Relaxed structures: Fm-3m Pd(111) on I41/amd TiO2(101)

12 cells of Pd(111) on 4 of TiO2(101), with [10-1] along [1-1-1]; the film is strained by −0.1% and −1.6% in the plane and +1.1% along its normal. The learned potential PET-MAD placed the film on the substrate, for up to three pairs of terminations. DFT then relaxed up to 6 Å on each side of the interface, with the rest of the substrate held and the rest of the film rigid, and the same atoms of each slab alone.

The interface (O96Pd72Ti48), relaxed in r2SCAN+rVV10:
216
Lattice="1.8927 5.1208 0 -13.2486 5.1208 0 0 0 46.08" pbc="T T F"
O -0.004 0.949 6.507
O -9.468 6.07 6.507
O -5.682 6.07 6.507
O -1.897 6.07 6.507
O -5.68 3.062 7.14
O -1.895 3.062 7.14
O -11.358 8.183 7.14
O -7.573 8.183 7.14
Ti -3.789 2.561 7.362
Ti -0.004 2.561 7.362
Ti -9.467 7.681 7.362
Ti -5.682 7.681 7.362
O -11.359 4.516 7.911
O -7.574 4.516 7.911
O -3.788 4.516 7.911
O -0.003 4.516 7.911
Ti -9.472 4.893 7.93
Ti -5.687 4.893 7.93
Ti -1.901 4.893 7.93
Ti -11.365 10.013 7.93
O -3.787 1.625 8.871
O -0.002 1.625 8.871
O -9.465 6.746 8.871
O -5.68 6.746 8.871
O -9.465 4.502 9.969
O -5.679 4.502 9.969
O -1.894 4.502 9.969
O -11.357 9.622 9.969
Ti 0.004 1.137 10.766
Ti -9.459 6.258 10.766
Ti -5.674 6.258 10.766
Ti -1.889 6.258 10.766
O -1.893 1.54 10.892
O -11.356 6.661 10.892
O -7.571 6.661 10.892
O -3.785 6.661 10.892
O -7.571 3.019 11.447
O -3.785 3.019 11.447
O 0 3.019 11.447
O -9.463 8.139 11.447
Ti -5.678 3.386 11.593
Ti -1.893 3.386 11.593
Ti -11.356 8.506 11.593
Ti -7.571 8.506 11.593
O 0 0.108 12.326
O -9.463 5.229 12.326
O -5.678 5.229 12.326
O -1.893 5.229 12.326
O -5.678 3.053 13.498
O -1.893 3.053 13.498
O -11.356 8.174 13.498
O -7.571 8.174 13.498
Ti -9.463 4.897 14.231
Ti -5.678 4.897 14.231
Ti -1.893 4.897 14.231
Ti -11.356 10.018 14.231
O -11.356 5.264 14.377
O -7.571 5.264 14.377
O -3.785 5.264 14.377
O 0 5.264 14.377
O -3.785 1.62 14.964
O 0 1.62 14.964
O -9.463 6.74 14.964
O -5.678 6.74 14.964
Ti -1.893 1.986 15.11
Ti -11.356 7.107 15.11
Ti -7.571 7.107 15.11
Ti -3.785 7.107 15.11
O -9.463 3.83 15.844
O -5.678 3.83 15.844
O -1.893 3.83 15.844
O -11.356 8.951 15.844
O -1.893 1.654 17.015
O -11.356 6.775 17.015
O -7.571 6.775 17.015
O -3.785 6.775 17.015
Ti -5.678 3.498 17.748
Ti -1.893 3.498 17.748
Ti -11.356 8.618 17.748
Ti -7.571 8.618 17.748
O -7.571 3.865 17.894
O -3.785 3.865 17.894
O 0 3.865 17.894
O -9.463 8.985 17.894
O 0 0.221 18.482
O -9.463 5.341 18.482
O -5.678 5.341 18.482
O -1.893 5.341 18.482
Ti -11.356 5.708 18.628
Ti -7.571 5.708 18.628
Ti -3.785 5.708 18.628
Ti 0 5.708 18.628
O -5.678 2.431 19.361
O -1.893 2.431 19.361
O -11.356 7.552 19.361
O -7.571 7.552 19.361
O -11.356 5.376 20.532
O -7.571 5.376 20.532
O -3.785 5.376 20.532
O 0 5.376 20.532
Ti -1.893 2.099 21.266
Ti -11.356 7.219 21.266
Ti -7.571 7.219 21.266
Ti -3.785 7.219 21.266
O -3.784 2.474 21.397
O -0.001 2.459 21.402
O -9.467 7.582 21.398
O -5.674 7.593 21.405
O -9.468 3.944 21.98
O -5.675 3.939 22.018
O -1.888 3.936 21.99
O -11.358 9.058 21.983
Ti -7.573 4.319 22.136
Ti -3.786 4.316 22.13
Ti -0.001 4.321 22.106
Ti -9.46 9.438 22.106
O -1.909 1.01 22.875
O -11.36 6.125 22.88
O -3.765 6.144 22.865
O -7.566 6.153 22.866
O 0.014 3.926 24.018
O -7.619 3.968 24.036
O -3.75 3.96 24.044
O -9.47 9.02 24.017
Ti -11.373 5.758 24.815
Ti -7.556 5.814 24.8
Ti -0.009 5.798 24.817
Ti -3.775 5.859 24.798
O -0.01 1.058 24.888
O -9.478 6.147 24.932
O -5.666 6.244 24.881
O -1.877 6.224 24.942
O -5.662 2.561 25.628
Ti 0.002 2.949 25.58
O -7.592 7.643 25.65
Ti -9.474 8.038 25.588
O -1.876 2.523 25.664
Ti -7.569 2.962 25.655
Ti -3.767 3.013 25.653
O -11.368 7.564 25.716
O -11.442 4.635 26.343
O -7.46 4.738 26.338
O 0.009 4.667 26.341
O -3.803 4.768 26.338
Pd -5.855 7.701 28.229
Pd -0.637 1.377 28.294
Pd -5.077 2.964 28.265
Pd -2.405 3.415 28.316
Pd 0.289 3.933 28.293
Pd -9.471 4.781 28.343
Pd -6.825 5.148 28.276
Pd -4.147 5.527 28.262
Pd -1.461 6.012 28.316
Pd -11.195 6.956 28.258
Pd -8.53 7.343 28.264
Pd -10.246 9.53 28.308
Pd 0.58 2.369 30.537
Pd -5.576 6.147 30.496
Pd -2.106 1.894 30.595
Pd -6.528 3.6 30.564
Pd -3.85 4.008 30.581
Pd -1.161 4.462 30.594
Pd 1.547 4.912 30.555
Pd -10.919 5.373 30.588
Pd -8.245 5.77 30.586
Pd -2.905 6.577 30.559
Pd -9.969 7.913 30.555
Pd -7.292 8.326 30.574
Pd -3.558 2.477 32.838
Pd -0.868 2.909 32.826
Pd -7.964 4.208 32.833
Pd -5.29 4.625 32.816
Pd -2.609 5.041 32.831
Pd 0.083 5.468 32.829
Pd -12.381 5.917 32.823
Pd -9.691 6.35 32.843
Pd -7.006 6.766 32.808
Pd -4.345 7.176 32.805
Pd -11.432 8.47 32.806
Pd -8.752 8.907 32.823
Pd -0.584 1.361 35.083
Pd -5 3.068 35.083
Pd -2.319 3.495 35.083
Pd 0.362 3.922 35.083
Pd -9.416 4.775 35.083
Pd -6.735 5.202 35.083
Pd -4.054 5.629 35.083
Pd -1.373 6.056 35.083
Pd -11.151 6.909 35.083
Pd -8.47 7.336 35.083
Pd -5.789 7.762 35.083
Pd -10.205 9.469 35.083
Pd -2.052 1.933 37.332
Pd 0.629 2.36 37.332
Pd -6.468 3.64 37.332
Pd -3.787 4.067 37.332
Pd -1.106 4.494 37.332
Pd 1.575 4.92 37.332
Pd -10.885 5.347 37.332
Pd -8.203 5.774 37.332
Pd -5.522 6.2 37.332
Pd -2.841 6.627 37.332
Pd -9.938 7.907 37.332
Pd -7.257 8.334 37.332
Pd -3.52 2.51 39.609
Pd -0.839 2.936 39.609
Pd -7.937 4.216 39.609
Pd -5.255 4.643 39.609
Pd -2.574 5.07 39.609
Pd 0.107 5.497 39.609
Pd -12.353 5.923 39.609
Pd -9.672 6.35 39.609
Pd -6.99 6.777 39.609
Pd -4.309 7.203 39.609
Pd -11.406 8.484 39.609
Pd -8.725 8.911 39.609

The strained slab of Fm-3m Pd(111) alone (Pd72), relaxed in r2SCAN+rVV10:
72
Lattice="1.8927 5.1208 0 -13.2486 5.1208 0 0 0 25.6" pbc="T T F"
Pd -0.635 1.3 7.153
Pd -5.051 3.011 7.153
Pd -2.371 3.433 7.153
Pd 0.313 3.859 7.152
Pd -9.467 4.713 7.151
Pd -6.786 5.144 7.154
Pd -4.103 5.57 7.152
Pd -1.422 5.993 7.152
Pd -11.204 6.844 7.153
Pd -8.521 7.27 7.152
Pd -5.838 7.703 7.152
Pd -10.254 9.404 7.152
Pd -2.099 1.892 9.429
Pd 0.582 2.32 9.43
Pd -6.516 3.6 9.429
Pd -3.834 4.027 9.43
Pd -1.152 4.453 9.428
Pd 1.53 4.88 9.428
Pd -10.932 5.306 9.429
Pd -8.251 5.732 9.43
Pd -5.568 6.162 9.43
Pd -2.886 6.586 9.428
Pd -9.986 7.866 9.43
Pd -7.305 8.293 9.428
Pd -3.56 2.484 11.675
Pd -0.88 2.913 11.675
Pd -7.976 4.192 11.675
Pd -5.296 4.621 11.676
Pd -2.615 5.045 11.675
Pd 0.066 5.473 11.675
Pd -12.393 5.9 11.676
Pd -9.712 6.327 11.676
Pd -7.03 6.753 11.675
Pd -4.347 7.18 11.675
Pd -11.447 8.461 11.675
Pd -8.764 8.887 11.675
Pd -0.605 1.368 13.922
Pd -5.021 3.075 13.922
Pd -2.34 3.502 13.922
Pd 0.342 3.929 13.922
Pd -9.437 4.782 13.922
Pd -6.756 5.209 13.922
Pd -4.074 5.636 13.922
Pd -1.393 6.062 13.922
Pd -11.172 6.916 13.922
Pd -8.491 7.343 13.922
Pd -5.809 7.769 13.922
Pd -10.226 9.476 13.922
Pd -2.073 1.94 16.171
Pd 0.608 2.367 16.171
Pd -6.489 3.647 16.171
Pd -3.808 4.074 16.171
Pd -1.127 4.5 16.171
Pd 1.555 4.927 16.171
Pd -10.905 5.354 16.171
Pd -8.224 5.781 16.171
Pd -5.543 6.207 16.171
Pd -2.862 6.634 16.171
Pd -9.959 7.914 16.171
Pd -7.278 8.341 16.171
Pd -3.541 2.516 18.449
Pd -0.86 2.943 18.449
Pd -7.957 4.223 18.449
Pd -5.276 4.65 18.449
Pd -2.595 5.077 18.449
Pd 0.086 5.503 18.449
Pd -12.373 5.93 18.449
Pd -9.692 6.357 18.449
Pd -7.011 6.784 18.449
Pd -4.33 7.21 18.449
Pd -11.427 8.491 18.449
Pd -8.746 8.917 18.449
